Relaxed surfaces of Sc2LiO (R-3m)

Miller indices refer to the conventional cell with roughly a = 3.2 Å, c = 22.9 Å. A slab's termination, or an adsorbate's site, needn't be the most stable one. Unless it was free, the lattice is the bulk crystal's, which may come from another functional.

A (0001) slab (2 Li, 2 O and 4 Sc atoms, net moment 0.3 μB), relaxed in r2SCAN with the first 3 atoms held:
8
Lattice="3.1769 0 0 -1.5885 2.7513 0 0 0 27.8794" pbc="T T F"
Li 0 0 12.612
Sc 0 1.834 15.267
O 1.588 0.917 16.521
Sc 0 0 7.433
O 0 1.834 8.699
Sc 1.588 0.917 9.95
Sc 0 0 17.801
Li 0 1.834 20.31

A (10-14) slab (10 Li, 10 O and 20 Sc atoms), relaxed in r2SCAN:
40
Lattice="3.1769 0 0 0 17.2707 0 0 0 25.4585" pbc="T T F"
Sc 0 3.909 7.58
O 1.588 5.317 7.632
Sc 0 12.544 7.58
O 1.588 13.952 7.632
Li 1.588 1.027 7.799
Li 1.588 9.662 7.799
Sc 0 6.8 8.116
Sc 0 15.435 8.116
Sc 1.588 5.081 9.972
Sc 1.588 13.716 9.972
Li 0 2.343 10.24
Li 0 10.978 10.24
O 0 6.643 10.301
O 0 15.278 10.301
Sc 1.588 8.141 10.479
Sc 1.588 16.777 10.479
Sc 0 6.297 12.451
Sc 0 14.933 12.451
Li 1.588 3.506 12.729
O 1.588 7.824 12.729
Li 1.588 12.142 12.729
O 1.588 16.459 12.729
Sc 0 0.715 13.007
Sc 0 9.351 13.007
Sc 1.588 7.507 14.979
Sc 1.588 16.142 14.979
O 0 0.37 15.158
Li 0 4.67 15.218
O 0 9.005 15.158
Li 0 13.305 15.218
Sc 1.588 1.932 15.487
Sc 1.588 10.567 15.487
Sc 0 0.213 17.342
Sc 0 8.848 17.342
Li 1.588 5.986 17.66
Li 1.588 14.621 17.66
O 1.588 1.696 17.826
O 1.588 10.331 17.826
Sc 0 3.104 17.878
Sc 0 11.739 17.878

A (10-17) slab (10 Li, 10 O and 20 Sc atoms), relaxed in r2SCAN:
40
Lattice="3.1769 0 0 0 20.2311 0 0 0 25.5312" pbc="T T F"
Li 1.588 7.055 7.789
O 1.588 2.468 8.278
Sc 0 4.018 8.439
Sc 0 1.052 8.513
O 0 12.357 8.487
Sc 1.588 13.937 8.634
Sc 1.588 10.979 8.724
Li 1.588 18.295 9.254
Li 0 8.548 9.912
Sc 1.588 5.778 10.505
Sc 1.588 2.68 10.607
O 0 4.272 10.606
Sc 0 15.752 10.573
Sc 0 12.656 10.836
O 1.588 14.241 10.779
Li 0 20.189 11.415
Li 1.588 10.203 11.921
Sc 1.588 17.62 12.593
Sc 0 7.476 12.728
Sc 0 4.387 12.782
O 1.588 5.931 12.754
O 0 16.054 12.77
Sc 1.588 14.488 12.946
Li 1.588 1.664 13.594
Li 0 11.91 14.108
Sc 0 19.454 14.699
O 1.588 17.869 14.76
O 0 7.589 14.903
Sc 1.588 9.181 14.904
Sc 1.588 6.083 15.005
Sc 0 16.357 14.967
Li 0 3.316 15.596
Li 1.588 13.803 16.274
Sc 1.588 0.902 16.808
Sc 1.588 18.176 16.903
Sc 0 10.807 17
O 0 19.755 17.048
Sc 0 7.841 17.071
O 1.588 9.391 17.233
Li 1.588 4.801 17.723

A (1 0 -1 10) slab (12 Li, 12 O and 24 Sc atoms), relaxed in r2SCAN:
48
Lattice="3.1769 0 0 0 24.1013 0 0 0 24.5416" pbc="T T F"
Sc 1.588 5.857 7.601
Sc 1.588 17.907 7.601
O 0 4.32 7.713
O 0 16.37 7.713
Li 1.588 10.647 7.947
Li 1.588 22.698 7.947
Sc 1.588 2.973 8.191
Sc 1.588 15.023 8.191
Sc 0 8.019 9.238
Sc 0 20.07 9.238
O 1.588 6.537 9.628
O 1.588 18.588 9.628
Li 0 0.595 9.718
Li 0 12.645 9.718
Sc 0 4.975 9.976
Sc 0 17.025 9.976
Sc 1.588 10.137 11
Sc 1.588 22.188 11
Li 1.588 2.634 11.386
O 0 8.636 11.388
Li 1.588 14.685 11.386
O 0 20.687 11.388
Sc 1.588 7.113 11.734
Sc 1.588 19.163 11.734
Sc 0 0.193 12.808
Sc 0 12.244 12.808
Li 0 4.672 13.155
O 1.588 10.72 13.154
Li 0 16.722 13.155
O 1.588 22.771 13.154
Sc 0 9.22 13.542
Sc 0 21.27 13.542
Sc 1.588 2.331 14.565
Sc 1.588 14.382 14.565
Li 1.588 6.712 14.824
Li 1.588 18.762 14.824
O 0 0.769 14.914
O 0 12.82 14.914
Sc 1.588 11.338 15.304
Sc 1.588 23.388 15.304
Sc 0 4.333 16.351
Sc 0 16.384 16.351
Li 0 8.709 16.595
Li 0 20.76 16.595
O 1.588 2.987 16.829
O 1.588 15.037 16.829
Sc 0 1.449 16.941
Sc 0 13.5 16.941
